Relaxed structures from a DFT study of interstitial Ga in GaP (F-43m)

They can include metastable forms and reference structures, such as a clean host or a free molecule. Learned potentials proposed many of the starting structures, and made any amorphous part.

A periodic cell (Ga129P128, charge +3), relaxed in DD-r2SCAN (10.7% exact exchange):
257
Lattice="-10.8878 10.8878 10.8878 10.8878 -10.8878 10.8878 10.8878 10.8878 -10.8878" pbc="T T T"
P 9.518 9.518 -6.796
Ga 8.059 8.059 -5.337
P 9.543 6.791 -4.068
P 6.791 9.543 -4.068
P 4.074 12.252 -4.076
Ga 8.155 5.428 -2.706
Ga 13.606 5.441 -2.719
Ga 5.428 8.155 -2.706
Ga 10.882 8.157 -2.686
Ga 8.157 10.882 -2.686
Ga 5.441 13.606 -2.719
P 12.247 1.359 -1.36
P 4.09 4.09 -1.368
P 9.531 4.081 -1.358
P 14.968 4.082 -1.36
P 6.806 6.806 -1.358
P 12.252 6.798 -1.352
P 4.081 9.531 -1.358
P 1.359 12.247 -1.36
P 6.798 12.252 -1.352
P 4.082 14.968 -1.36
P 9.526 9.526 -1.347
Ga 10.888 0 0
Ga 2.737 2.737 -0.015
Ga 8.172 2.72 0.002
Ga 13.598 2.726 -0.004
Ga 5.447 5.447 0.004
Ga 10.885 5.441 0.007
Ga 2.72 8.172 0.002
Ga 8.162 8.162 0.012
Ga 0 10.888 0
Ga 5.441 10.885 0.007
Ga 2.726 13.598 -0.004
P 4.118 1.388 1.334
P 1.388 4.118 1.334
P 6.818 -1.361 1.361
P 12.245 -1.362 1.36
P 9.531 1.362 1.36
P 14.958 1.362 1.361
P 6.814 4.09 1.358
P 12.247 4.083 1.363
P -1.361 6.818 1.361
P 4.09 6.814 1.358
P 9.529 6.805 1.363
P 1.362 9.531 1.36
P 6.805 9.529 1.363
P -1.362 12.245 1.36
P 4.083 12.247 1.363
P 1.362 14.957 1.361
Ga 10.888 -2.722 2.722
Ga 0 0 2.722
Ga 2.887 0 2.722
Ga 8.181 0 2.722
Ga 13.595 0 2.722
Ga 18.888 0 2.722
Ga 5.479 2.731 2.728
Ga 10.888 2.722 2.722
Ga 16.296 2.731 2.717
Ga 0 2.887 2.722
Ga 8.173 5.447 2.725
Ga 13.603 5.447 2.719
Ga 2.731 5.479 2.728
Ga 0 8.181 2.722
Ga 5.447 8.173 2.725
Ga 10.888 8.166 2.722
Ga -2.722 10.888 2.722
Ga 2.722 10.888 2.722
Ga 8.166 10.888 2.722
Ga 0 13.595 2.722
Ga 5.447 13.603 2.719
Ga 2.731 16.296 2.717
Ga 0 18.888 2.722
P 12.247 -4.083 4.082
P 4.119 -1.388 4.11
P 9.531 -1.362 4.084
P 14.958 -1.361 4.084
P 1.37 1.37 4.092
P 6.818 1.362 4.084
P 12.245 1.362 4.084
P 17.657 1.388 4.11
P -1.388 4.118 4.11
P 4.097 4.097 4.067
P 9.529 4.083 4.082
P 14.962 4.09 4.087
P 1.362 6.818 4.084
P 6.807 6.807 4.079
P 12.247 6.805 4.081
P -1.362 9.531 4.084
P 4.083 9.529 4.082
P 9.526 9.526 4.079
P -4.082 12.247 4.082
P 1.362 12.245 4.084
P 6.805 12.247 4.081
P -1.361 14.957 4.084
P 4.09 14.962 4.087
P 1.388 17.657 4.11
Ga 8.172 -2.72 5.442
Ga 13.598 -2.726 5.448
Ga 10.888 0 5.444
Ga 8.178 2.726 5.448
Ga 13.604 2.72 5.442
Ga 10.891 5.441 5.437
Ga -2.72 8.172 5.442
Ga 2.726 8.178 5.448
Ga 8.168 8.168 5.438
Ga 0 10.888 5.444
Ga 5.441 10.891 5.437
Ga -2.726 13.598 5.448
Ga 2.72 13.604 5.442
Ga 2.737 -2.737 5.459
Ga 5.479 0.006 5.453
Ga 16.296 -0.006 5.453
Ga -2.737 2.737 5.459
Ga 0.006 5.479 5.453
Ga 5.46 5.46 5.455
Ga -0.005 16.296 5.453
Ga 0 0 5.61
Ga 2.829 2.829 5.551
P 4.09 -4.09 6.812
P 9.531 -4.081 6.803
P 14.968 -4.082 6.804
P 1.388 -1.388 6.841
P 6.814 -1.364 6.812
P 12.247 -1.359 6.805
P 4.097 1.345 6.819
P -1.388 1.388 6.841
P 9.529 1.359 6.805
P -4.09 4.09 6.813
P 1.345 4.097 6.819
P 6.808 4.082 6.804
P 12.245 4.081 6.803
P -1.364 6.814 6.812
P 4.082 6.808 6.804
P 9.523 6.798 6.796
P -4.08 9.531 6.803
P 1.359 9.529 6.805
P 6.798 9.523 6.796
P -1.359 12.247 6.805
P 4.081 12.245 6.803
P -6.798 12.252 6.796
P -4.082 14.968 6.804
P 1.365 14.962 6.812
Ga 10.894 8.157 8.131
Ga 8.157 10.893 8.131
Ga 8.155 -5.428 8.15
Ga 13.606 -5.441 8.164
Ga 5.447 -2.718 8.169
Ga 10.885 -2.715 8.163
Ga 2.731 0.006 8.202
Ga 8.173 0.003 8.169
Ga 13.603 -0.003 8.169
Ga 0.006 2.731 8.202
Ga 5.46 2.733 8.182
Ga 10.891 2.715 8.163
Ga -2.718 5.447 8.169
Ga 8.17 5.441 8.164
Ga 13.621 5.428 8.15
Ga 2.733 5.46 8.182
Ga -5.428 8.155 8.15
Ga 0.003 8.173 8.169
Ga 5.441 8.17 8.164
Ga -2.715 10.885 8.163
Ga 2.715 10.891 8.163
Ga -5.441 13.606 8.164
Ga -0.003 13.603 8.169
Ga 5.428 13.621 8.15
P 9.543 -6.791 9.513
P 6.806 -4.08 9.528
P 12.252 -4.074 9.52
P 4.09 -1.364 9.536
P 9.529 -1.359 9.527
P 1.362 1.362 9.54
P 6.807 1.357 9.529
P -1.364 4.09 9.536
P 4.082 4.082 9.53
P 9.523 4.074 9.52
P -4.08 6.806 9.528
P 1.357 6.807 9.529
P 6.798 6.798 9.52
P 12.233 6.791 9.513
P -6.791 9.543 9.513
P -1.359 9.529 9.528
P 4.074 9.523 9.52
P 9.5 9.5 9.492
P 6.791 12.233 9.513
P -4.074 12.252 9.52
Ga 8.059 -8.059 10.781
Ga -8.059 8.059 10.781
Ga 5.428 -5.428 10.877
Ga 10.882 -5.409 10.879
Ga 2.72 -2.72 10.894
Ga 8.162 -2.71 10.884
Ga 0 0 10.903
Ga 5.447 0.003 10.895
Ga -2.72 2.72 10.894
Ga 2.726 2.726 10.9
Ga 8.168 2.716 10.89
Ga -5.428 5.428 10.877
Ga 0.003 5.447 10.895
Ga 5.441 5.441 10.892
Ga 10.894 5.409 10.879
Ga -2.71 8.162 10.884
Ga 2.716 8.168 10.89
Ga 8.151 8.151 10.873
Ga -5.408 10.882 10.879
Ga 5.409 10.893 10.879
P 9.518 -9.518 12.24
P 6.798 4.074 12.246
P 4.074 6.798 12.246
P 9.5 6.77 12.222
P -9.518 9.518 12.24
P 6.77 9.5 12.222
P 6.791 -6.791 12.265
P 4.081 -4.081 12.253
P 1.362 -1.362 12.253
P 6.805 -1.359 12.251
P -1.362 1.362 12.253
P 4.083 1.359 12.251
P -4.08 4.081 12.253
P 1.359 4.083 12.251
P -6.791 6.791 12.265
P -1.359 6.805 12.251
Ga 8.157 -5.408 13.605
Ga 5.441 -2.715 13.607
Ga 2.722 0 13.61
Ga 0 2.722 13.61
Ga 5.441 2.715 13.613
Ga -2.715 5.441 13.607
Ga 2.715 5.441 13.613
Ga 8.157 5.409 13.616
Ga -5.408 8.157 13.604
Ga 5.409 8.157 13.616
P 6.798 -4.074 14.975
P 4.083 -1.359 14.969
P 1.362 1.362 14.967
P -1.359 4.083 14.969
P 4.081 4.081 14.967
P -4.074 6.798 14.975
P 6.791 6.791 14.955
Ga 5.441 -5.441 16.328
Ga 2.726 -2.726 16.32
Ga 0 0 16.317
Ga 5.447 -0.003 16.325
Ga -2.726 2.726 16.32
Ga 2.72 2.72 16.326
Ga -5.441 5.441 16.328
Ga -0.003 5.447 16.325
Ga 5.428 5.428 16.343
P 4.082 -4.082 17.69
P 1.362 -1.362 17.68
P -1.361 1.362 17.68
P -4.082 4.082 17.69
P 1.365 4.09 17.684
Ga 2.731 -0.006 19.019
Ga -0.005 2.731 19.019
P 1.388 1.388 20.379
Ga 0 0 21.611

A periodic cell (Ga129P128, charge +2, net moment 1 μB), relaxed in DD-r2SCAN (10.7% exact exchange):
257
Lattice="-10.8878 10.8878 10.8878 10.8878 -10.8878 10.8878 10.8878 10.8878 -10.8878" pbc="T T T"
P 9.51 9.511 -6.813
Ga 13.602 8.137 -5.431
Ga 8.15 8.151 -5.436
Ga 10.807 10.808 -5.364
Ga 8.136 13.603 -5.431
P 9.526 6.802 -4.083
P 14.972 6.796 -4.076
P 6.801 9.527 -4.083
P 12.256 9.511 -4.067
P 9.51 12.257 -4.067
P 6.795 14.973 -4.076
Ga 16.324 2.724 -2.726
Ga 8.167 5.44 -2.724
Ga 13.606 5.437 -2.718
Ga 5.439 8.168 -2.724
Ga 10.879 8.151 -2.707
Ga 8.15 10.88 -2.707
Ga 5.436 13.607 -2.718
P 12.249 1.363 -1.36
P 4.106 4.107 -1.397
P 9.535 4.085 -1.368
P 14.968 4.081 -1.36
P 6.809 6.81 -1.366
P 12.25 6.8 -1.356
P 4.084 9.536 -1.368
P 9.526 9.527 -1.358
P 1.362 12.25 -1.36
P 6.799 12.251 -1.356
P 4.08 14.969 -1.36
Ga 2.721 2.722 -0.148
Ga 16.326 0.003 0.003
Ga 8.193 2.715 -0.012
Ga 13.609 2.722 0.001
Ga 19.024 2.728 -0.012
Ga 10.891 5.441 0.003
Ga 16.322 5.447 -0.003
Ga 5.453 5.454 -0.01
Ga 2.714 8.194 -0.012
Ga 8.167 8.168 0.003
Ga 13.606 8.162 0.007
Ga 5.44 10.892 0.003
Ga 10.883 10.884 0.009
Ga 2.721 13.61 0.001
Ga 8.161 13.607 0.007
Ga 0.002 16.327 0.003
Ga 5.446 16.323 -0.003
Ga 2.727 19.025 -0.012
P 4.109 1.334 1.334
P 20.377 1.337 1.337
P 1.333 4.11 1.334
P 6.84 4.107 1.337
P 4.106 6.841 1.337
P 1.336 20.378 1.337
P 12.249 -1.36 1.363
P 9.536 1.36 1.36
P 14.967 1.361 1.361
P 12.25 4.083 1.361
P 17.682 4.084 1.36
P 9.535 6.811 1.359
P 14.968 6.804 1.363
P 1.359 9.537 1.36
P 6.81 9.536 1.359
P -1.361 12.25 1.363
P 4.082 12.251 1.361
P 1.36 14.968 1.361
P 6.803 14.969 1.363
P 4.083 17.683 1.36
Ga 16.324 -2.726 2.724
Ga 2.721 -0.148 2.722
Ga 8.193 -0.013 2.716
Ga 13.609 0.001 2.722
Ga 19.024 -0.013 2.729
Ga -0.149 2.722 2.722
Ga 2.721 2.722 2.722
Ga 5.591 2.722 2.722
Ga 10.897 2.722 2.722
Ga 16.321 2.722 2.722
Ga 13.609 5.443 2.722
Ga 8.193 5.456 2.728
Ga 2.721 5.592 2.722
Ga -0.014 8.194 2.716
Ga 5.455 8.194 2.728
Ga 10.893 8.169 2.724
Ga 2.721 10.898 2.722
Ga 8.168 10.894 2.724
Ga 0 13.61 2.722
Ga 5.442 13.61 2.722
Ga 2.721 16.322 2.722
Ga -0.014 19.025 2.729
P 12.25 -4.084 4.082
P 4.106 -1.397 4.107
P 9.535 -1.368 4.085
P 14.968 -1.36 4.081
P 1.333 1.334 4.11
P 6.84 1.337 4.107
P 12.25 1.361 4.083
P 17.682 1.36 4.084
P -1.398 4.107 4.107
P 4.109 4.11 4.11
P 9.536 4.084 4.084
P 14.967 4.083 4.083
P 1.336 6.841 4.107
P 6.82 6.821 4.075
P 12.249 6.804 4.081
P -1.369 9.536 4.085
P 4.083 9.537 4.084
P 9.53 9.531 4.08
P 6.803 12.25 4.081
P 1.36 12.251 4.083
P -1.361 14.969 4.081
P 4.082 14.968 4.083
P 1.359 17.683 4.084
Ga 8.167 -2.724 5.441
Ga 13.606 -2.718 5.438
Ga 10.891 0.003 5.441
Ga 16.322 -0.003 5.447
Ga 13.609 2.722 5.443
Ga 10.895 5.447 5.447
Ga 16.326 5.441 5.441
Ga -2.725 8.168 5.441
Ga 13.611 8.162 5.438
Ga 0.002 10.892 5.441
Ga 5.446 10.896 5.447
Ga -2.719 13.607 5.438
Ga 2.721 13.61 5.443
Ga 8.161 13.612 5.438
Ga -0.004 16.323 5.447
Ga 5.44 16.327 5.441
Ga 5.453 -0.011 5.454
Ga 8.193 2.728 5.457
Ga -0.012 5.454 5.454
Ga 5.523 5.523 5.524
Ga 2.727 8.194 5.456
Ga 8.18 8.181 5.452
Ga 2.721 2.722 5.592
P 9.526 -4.083 6.802
P 14.972 -4.076 6.796
P 6.809 -1.366 6.81
P 12.25 -1.357 6.801
P 4.106 1.337 6.841
P 9.535 1.358 6.812
P 14.968 1.363 6.804
P 1.336 4.107 6.841
P 6.82 4.075 6.821
P 12.249 4.081 6.804
P -1.367 6.81 6.81
P 4.074 6.821 6.821
P 9.528 6.805 6.805
P 14.967 6.8 6.801
P -4.084 9.527 6.802
P 1.357 9.536 6.812
P 6.804 9.529 6.805
P 12.245 9.52 6.796
P 4.08 12.25 6.804
P 9.519 12.246 6.796
P -1.358 12.251 6.801
P -4.077 14.973 6.796
P 1.362 14.969 6.804
P 6.799 14.968 6.801
Ga 13.602 -5.432 8.137
Ga -5.433 13.603 8.137
Ga 8.15 -5.436 8.151
Ga 5.439 -2.724 8.168
Ga 10.879 -2.707 8.151
Ga 2.714 -0.013 8.195
Ga 8.167 0.003 8.168
Ga 13.606 0.006 8.162
Ga -0.014 2.715 8.195
Ga 5.455 2.728 8.195
Ga 10.893 2.724 8.17
Ga -2.725 5.44 8.168
Ga 13.611 5.437 8.162
Ga 2.727 5.456 8.195
Ga 8.18 5.452 8.181
Ga -5.437 8.151 8.151
Ga 0.002 8.168 8.168
Ga 5.451 8.181 8.181
Ga 10.89 8.164 8.164
Ga -2.708 10.88 8.151
Ga 2.723 10.894 8.17
Ga 8.163 10.891 8.164
Ga 0.005 13.607 8.162
P 9.51 -6.813 9.511
P 6.801 -4.083 9.527
P 12.256 -4.067 9.511
P 4.084 -1.368 9.536
P 9.526 -1.358 9.527
P 1.359 1.36 9.537
P 6.81 1.358 9.536
P -1.369 4.085 9.536
P 4.083 4.084 9.537
P 9.53 4.08 9.531
P -4.084 6.802 9.527
P 1.357 6.811 9.536
P 6.804 6.805 9.53
P 12.245 6.796 9.52
P -6.814 9.511 9.511
P -1.359 9.527 9.527
P 4.079 9.531 9.531
P 9.521 9.522 9.522
P 6.795 12.246 9.52
P -4.068 12.257 9.511
Ga 10.807 -5.364 10.808
Ga -5.365 10.808 10.808
Ga 8.15 -2.707 10.88
Ga 5.44 0.003 10.893
Ga 10.883 0.008 10.885
Ga 2.721 2.722 10.898
Ga 8.168 2.724 10.894
Ga 0.002 5.441 10.893
Ga 5.446 5.447 10.897
Ga -2.708 8.151 10.88
Ga 2.723 8.169 10.894
Ga 8.163 8.164 10.891
Ga 0.007 10.884 10.885
Ga 10.876 10.877 10.878
P 9.519 6.796 12.247
P 6.795 9.52 12.247
P 9.51 -4.067 12.257
P 1.362 -1.36 12.25
P 6.799 -1.357 12.252
P -1.361 1.363 12.25
P 4.082 1.361 12.251
P 1.36 4.083 12.251
P 6.803 4.081 12.25
P -1.358 6.8 12.252
P 4.08 6.804 12.25
P -4.068 9.511 12.257
Ga 8.136 -5.432 13.603
Ga 5.436 -2.718 13.608
Ga 2.721 0.001 13.61
Ga 8.161 0.006 13.608
Ga 0 2.722 13.61
Ga 5.442 2.722 13.61
Ga -2.719 5.437 13.608
Ga 2.721 5.443 13.61
Ga 8.161 5.437 13.612
Ga -5.433 8.137 13.604
Ga 0.005 8.162 13.608
P 6.795 -4.076 14.973
P 4.08 -1.36 14.97
P 1.36 1.361 14.969
P 6.803 1.363 14.97
P -1.361 4.081 14.97
P 4.082 4.083 14.969
P -4.077 6.796 14.973
P 6.799 6.8 14.968
Ga 0.002 0.002 16.327
Ga 5.446 -0.003 16.323
Ga 2.721 2.722 16.322
Ga -0.004 5.447 16.323
Ga 5.44 5.441 16.327
P 4.083 1.36 17.683
P 1.359 4.084 17.683
Ga 2.727 -0.013 19.025
Ga -0.014 2.728 19.025
P 1.336 1.337 20.379

A periodic cell (Ga129P128, charge +1), relaxed in DD-r2SCAN (10.7% exact exchange):
257
Lattice="-10.8878 10.8878 10.8878 10.8878 -10.8878 10.8878 10.8878 10.8878 -10.8878" pbc="T T T"
P 9.523 9.524 -6.802
Ga 13.602 8.128 -5.407
Ga 8.161 8.161 -5.44
Ga 10.872 10.873 -5.42
Ga 8.127 13.602 -5.406
P 12.249 4.079 -4.081
P 9.53 6.806 -4.084
P 14.977 6.785 -4.064
P 6.805 9.53 -4.084
P 12.251 9.521 -4.075
P 4.079 12.249 -4.081
P 9.521 12.251 -4.075
P 6.785 14.977 -4.064
Ga 8.173 5.445 -2.723
Ga 13.607 5.432 -2.711
Ga 5.444 8.173 -2.723
Ga 10.886 8.161 -2.716
Ga 8.16 10.886 -2.715
Ga 5.432 13.607 -2.711
P 12.248 1.36 -1.36
P 9.529 4.083 -1.362
P 14.97 4.077 -1.355
P 4.167 4.167 -1.446
P 6.824 6.824 -1.368
P 12.249 6.802 -1.358
P 4.083 9.529 -1.362
P 9.532 9.532 -1.361
P 1.36 12.248 -1.36
P 6.802 12.249 -1.358
P 4.076 14.97 -1.355
Ga 2.84 2.84 -0.119
Ga 10.889 0.002 0.002
Ga 8.172 2.723 -0.001
Ga 13.607 2.719 0.002
Ga 19.029 2.736 -0.015
Ga 10.888 5.443 0.002
Ga 16.324 5.448 -0.001
Ga 5.481 5.481 0.007
Ga 2.723 8.172 -0.001
Ga 8.177 8.177 0.002
Ga 13.607 8.166 0.001
Ga 0.001 10.889 0.002
Ga 5.442 10.888 0.002
Ga 2.719 13.608 0.002
Ga 8.166 13.607 0.001
Ga 5.448 16.325 -0.001
Ga 2.736 19.029 -0.015
P 12.248 -1.36 1.361
Ga 1.36 1.361 1.361
P 4.12 1.361 1.361
P 9.526 1.36 1.361
P 14.97 1.36 1.361
P 20.376 1.36 1.361
P 1.36 4.12 1.361
P 6.812 4.088 1.358
P 12.248 4.081 1.361
P 17.684 4.088 1.364
P 4.088 6.812 1.358
P 9.529 6.807 1.36
P 1.36 9.526 1.361
P 6.806 9.529 1.36
P -1.36 12.248 1.361
P 4.081 12.248 1.361
P 1.36 14.97 1.361
P 4.088 17.684 1.364
P 1.36 20.377 1.361
Ga 10.888 -2.722 2.72
Ga 8.172 -0.002 2.723
Ga 13.607 0.002 2.72
Ga 19.029 -0.015 2.737
Ga 5.467 2.736 2.737
Ga 10.889 2.719 2.72
Ga 16.324 2.723 2.723
Ga 8.172 5.448 2.723
Ga 13.608 5.443 2.72
Ga 2.736 5.467 2.737
Ga -0.002 8.172 2.723
Ga 5.448 8.172 2.723
Ga 10.889 8.166 2.721
Ga 2.719 10.889 2.72
Ga 8.166 10.89 2.721
Ga 0.001 13.608 2.72
Ga 5.442 13.608 2.72
Ga 2.723 16.324 2.723
Ga -0.015 19.029 2.736
Ga 2.839 -0.119 2.84
Ga -0.119 2.84 2.84
P 12.249 -4.081 4.08
P 9.529 -1.362 4.084
P 14.97 -1.356 4.077
P 1.36 1.361 4.121
P 6.812 1.357 4.088
P 12.248 1.36 4.082
P 17.684 1.363 4.088
P 4.085 4.085 4.086
P 9.526 4.077 4.077
P 14.967 4.083 4.084
P 1.357 6.812 4.088
P 6.803 6.803 4.079
P 12.248 6.802 4.08
P -1.362 9.529 4.084
P 4.076 9.526 4.077
P 9.525 9.526 4.08
P -4.081 12.249 4.08
P 1.36 12.248 4.082
P 6.802 12.248 4.08
P -1.356 14.97 4.077
P 4.083 14.967 4.084
P 1.363 17.684 4.088
P 4.167 -1.446 4.168
P -1.447 4.167 4.168
Ga 8.173 -2.724 5.445
Ga 13.607 -2.711 5.433
Ga 10.888 0.002 5.443
Ga 16.324 -0.001 5.448
Ga 8.172 2.722 5.449
Ga 13.608 2.719 5.443
Ga 5.447 5.448 5.448
Ga 10.889 5.432 5.432
Ga 16.323 5.445 5.445
Ga -2.724 8.173 5.445
Ga 2.722 8.172 5.448
Ga 8.164 8.164 5.436
Ga 13.61 8.161 5.437
Ga 0.001 10.888 5.443
Ga 5.432 10.89 5.432
Ga 10.886 10.886 5.437
Ga -2.711 13.607 5.432
Ga 2.719 13.608 5.443
Ga 8.16 13.61 5.437
Ga -0.002 16.325 5.448
Ga 5.444 16.324 5.445
Ga 5.481 0.007 5.481
Ga 2.736 2.736 5.468
Ga 0.006 5.481 5.481
P 9.53 -4.085 6.806
P 14.977 -4.064 6.785
P 6.824 -1.369 6.824
P 12.249 -1.359 6.803
P 4.088 1.357 6.813
P 9.529 1.36 6.807
P 1.357 4.088 6.813
P 6.803 4.079 6.804
P 12.247 4.079 6.803
P -1.369 6.824 6.824
P 4.079 6.803 6.804
P 9.519 6.785 6.785
P 14.966 6.806 6.806
P -4.085 9.53 6.806
P 1.36 9.529 6.807
P 6.785 9.519 6.785
P 12.245 9.521 6.797
P -1.359 12.249 6.802
P 4.079 12.248 6.802
P 9.521 12.245 6.797
P -4.064 14.977 6.785
P 6.805 14.967 6.806
Ga 13.602 -5.407 8.128
Ga 10.894 8.128 8.128
Ga 8.127 10.894 8.128
Ga -5.407 13.602 8.128
Ga 8.161 -5.44 8.162
Ga 5.444 -2.724 8.173
Ga 10.886 -2.716 8.161
Ga 2.723 -0.002 8.173
Ga 8.176 0.002 8.177
Ga 13.607 0.001 8.167
Ga -0.002 2.723 8.173
Ga 5.448 2.722 8.172
Ga 10.889 2.72 8.167
Ga -2.724 5.445 8.173
Ga 2.722 5.448 8.172
Ga 8.164 5.436 8.165
Ga 13.61 5.437 8.161
Ga -5.44 8.161 8.162
Ga 0.002 8.177 8.177
Ga 5.436 8.164 8.165
Ga -2.716 10.886 8.161
Ga 2.72 10.889 8.166
Ga 0 13.607 8.166
Ga 5.437 13.61 8.161
P 9.441 9.442 9.442
P 9.523 -6.803 9.524
P 6.805 -4.085 9.53
P 12.251 -4.076 9.521
P 4.083 -1.362 9.53
P 9.532 -1.362 9.533
P 1.36 1.361 9.527
P 6.806 1.36 9.53
P -1.363 4.083 9.53
P 4.076 4.077 9.527
P 9.525 4.079 9.526
P -4.085 6.806 9.53
P 1.36 6.807 9.53
P 6.785 6.785 9.52
P 12.245 6.797 9.521
P -6.803 9.524 9.524
P -1.362 9.532 9.533
P 4.079 9.526 9.526
P 6.796 12.245 9.521
P -4.076 12.251 9.521
Ga 10.769 10.769 10.769
Ga 10.872 -5.42 10.873
Ga 8.161 -2.716 10.887
Ga 0.001 0.002 10.889
Ga 5.442 0.002 10.889
Ga 2.719 2.719 10.889
Ga 8.166 2.72 10.89
Ga 0.001 5.443 10.889
Ga 5.432 5.432 10.89
Ga 10.886 5.437 10.886
Ga 8.128 8.128 10.895
Ga -2.716 8.161 10.887
Ga 2.72 8.166 10.89
Ga -5.42 10.873 10.873
Ga 5.436 10.886 10.886
P 4.079 -4.081 12.249
P 1.36 -1.36 12.249
P 6.802 -1.359 12.249
P -1.36 1.36 12.249
P 4.081 1.36 12.249
P -4.081 4.079 12.249
P 1.36 4.081 12.249
P 6.802 4.079 12.248
P -1.359 6.802 12.249
P 4.079 6.802 12.248
P 9.521 6.797 12.246
P 6.796 9.521 12.246
P 9.521 -4.076 12.252
P -4.076 9.521 12.252
Ga 8.128 -5.407 13.603
Ga 5.432 -2.711 13.607
Ga 2.719 0.002 13.608
Ga 8.166 0 13.608
Ga 0.001 2.719 13.608
Ga 5.443 2.719 13.609
Ga -2.711 5.432 13.607
Ga 2.719 5.443 13.609
Ga 8.161 5.437 13.611
Ga -5.407 8.128 13.603
Ga 5.437 8.161 13.611
P 6.785 -4.064 14.978
P 4.076 -1.356 14.971
P 1.36 1.36 14.971
P -1.356 4.077 14.971
P 4.083 4.083 14.968
P -4.064 6.785 14.978
P 6.805 6.806 14.967
Ga 5.448 -0.001 16.325
Ga 2.723 2.723 16.325
Ga -0.002 5.448 16.325
Ga 5.444 5.445 16.324
P 4.088 1.363 17.685
P 1.363 4.088 17.685
Ga 2.736 -0.015 19.029
Ga -0.015 2.736 19.029
P 1.36 1.36 20.377
